Relaxed crystal structures

Nb6ON (R-3), relaxed in r2SCAN:
{"group": "R-3", "cell": {"a": 5.252, "c": 14.96}, "sites": [["Nb", "18f", 0.3332, 0.0066, 0.2499], ["N", "3a", 0, 0, 0], ["O", "3b", 0, 0, 0.5]]}

Tc7N (R-3), relaxed in r2SCAN:
{"group": "R-3", "cell": {"a": 7.331, "c": 6.796}, "sites": [["Tc", "18f", 0.057, 0.2527, 0.673], ["Tc", "3a", 0, 0, 0], ["N", "3b", 0, 0, 0.5]]}

YNiH6 (R-3m), relaxed in r2SCAN:
{"group": "R-3m", "cell": {"a": 6.105, "c": 5.779}, "sites": [["Y", "3a", 0, 0, 0], ["Ni", "3b", 0, 0, 0.5], ["H", "18h", 0.1154, 0.8846, 0.6649]]}

ScNiH6 (R-3m), relaxed in r2SCAN:
{"group": "R-3m", "cell": {"a": 4.083, "c": 10.902}, "sites": [["Sc", "3a", 0, 0, 0], ["Ni", "3b", 0, 0, 0.5], ["H", "18h", 0.1592, 0.8408, 0.2468]]}

MoTc6N (R-3), relaxed in r2SCAN:
{"group": "R-3", "cell": {"a": 7.358, "c": 6.835}, "sites": [["Tc", "18f", 0.0521, 0.2494, 0.6725], ["Mo", "3a", 0, 0, 0], ["N", "3b", 0, 0, 0.5]]}

Tc7C (R-3), relaxed in r2SCAN:
{"group": "R-3", "cell": {"a": 7.342, "c": 6.804}, "sites": [["Tc", "18f", 0.0512, 0.249, 0.6743], ["Tc", "3a", 0, 0, 0], ["C", "3b", 0, 0, 0.5]]}

Tc7H (R-3), relaxed in r2SCAN:
{"group": "R-3", "cell": {"a": 7.25, "c": 6.716}, "sites": [["Tc", "18f", 0.0464, 0.2417, 0.6716], ["Tc", "3a", 0, 0, 0], ["H", "3b", 0, 0, 0.5]]}

VTc6C (R-3), relaxed in r2SCAN:
{"group": "R-3", "cell": {"a": 7.341, "c": 6.772}, "sites": [["Tc", "18f", 0.047, 0.2454, 0.6776], ["V", "3a", 0, 0, 0], ["C", "3b", 0, 0, 0.5]]}

Ti7N (R-3), relaxed in r2SCAN:
{"group": "R-3", "cell": {"a": 7.765, "c": 7.213}, "sites": [["Ti", "18f", 0.0602, 0.2414, 0.6652], ["Ti", "3a", 0, 0, 0], ["N", "3b", 0, 0, 0.5]]}

Zr7N (R-3), relaxed in r2SCAN:
{"group": "R-3", "cell": {"a": 8.544, "c": 7.986}, "sites": [["Zr", "18f", 0.055, 0.2364, 0.6635], ["Zr", "3a", 0, 0, 0], ["N", "3b", 0, 0, 0.5]]}

MoTc6C (R-3), relaxed in r2SCAN:
{"group": "R-3", "cell": {"a": 7.378, "c": 6.831}, "sites": [["Tc", "18f", 0.0466, 0.246, 0.6739], ["Mo", "3a", 0, 0, 0], ["C", "3b", 0, 0, 0.5]]}

MoTc6C (P3m1), relaxed in r2SCAN:
{"group": "P3m1", "cell": {"a": 2.785, "c": 15.895}, "sites": [["C", "1c", "2/3", "1/3", 0], ["Mo", "1b", "1/3", "2/3", 0.0909], ["Tc", "1c", "2/3", "1/3", 0.2365], ["Tc", "1b", "1/3", "2/3", 0.3678], ["Tc", "1c", "2/3", "1/3", 0.5083], ["Tc", "1b", "1/3", "2/3", 0.6411], ["Tc", "1c", "2/3", "1/3", 0.7796], ["Tc", "1b", "1/3", "2/3", 0.9148]]}

MoTc6C (P21), relaxed in r2SCAN:
{"group": "P2_1", "cell": {"a": 7.477, "b": 4.47, "c": 7.449, "beta": 120.45}, "sites": [["C", "2a", 0.1487, 0, 0.4264], ["Mo", "2a", 0.8877, 0.2485, 0.3582], ["Tc", "2a", 0.3488, 0.2623, 0.6814], ["Tc", "2a", 0.1968, 0.256, 0.2273], ["Tc", "2a", 0.0542, 0.2359, 0.8247], ["Tc", "2a", 0.6082, 0.2409, 0.5234], ["Tc", "2a", 0.4715, 0.256, 0.0861], ["Tc", "2a", 0.7561, 0.2494, 0.9455]]}

Tc7C (P21), relaxed in r2SCAN:
{"group": "P2_1", "cell": {"a": 7.425, "b": 4.437, "c": 7.427, "beta": 120.02}, "sites": [["C", "2a", 0.1466, 0, 0.4278], ["Tc", "2a", 0.8917, 0.2492, 0.363], ["Tc", "2a", 0.3497, 0.2584, 0.6837], ["Tc", "2a", 0.1934, 0.2572, 0.2265], ["Tc", "2a", 0.0559, 0.239, 0.8259], ["Tc", "2a", 0.6083, 0.2398, 0.5203], ["Tc", "2a", 0.4768, 0.2559, 0.0923], ["Tc", "2a", 0.7579, 0.2491, 0.9499]]}
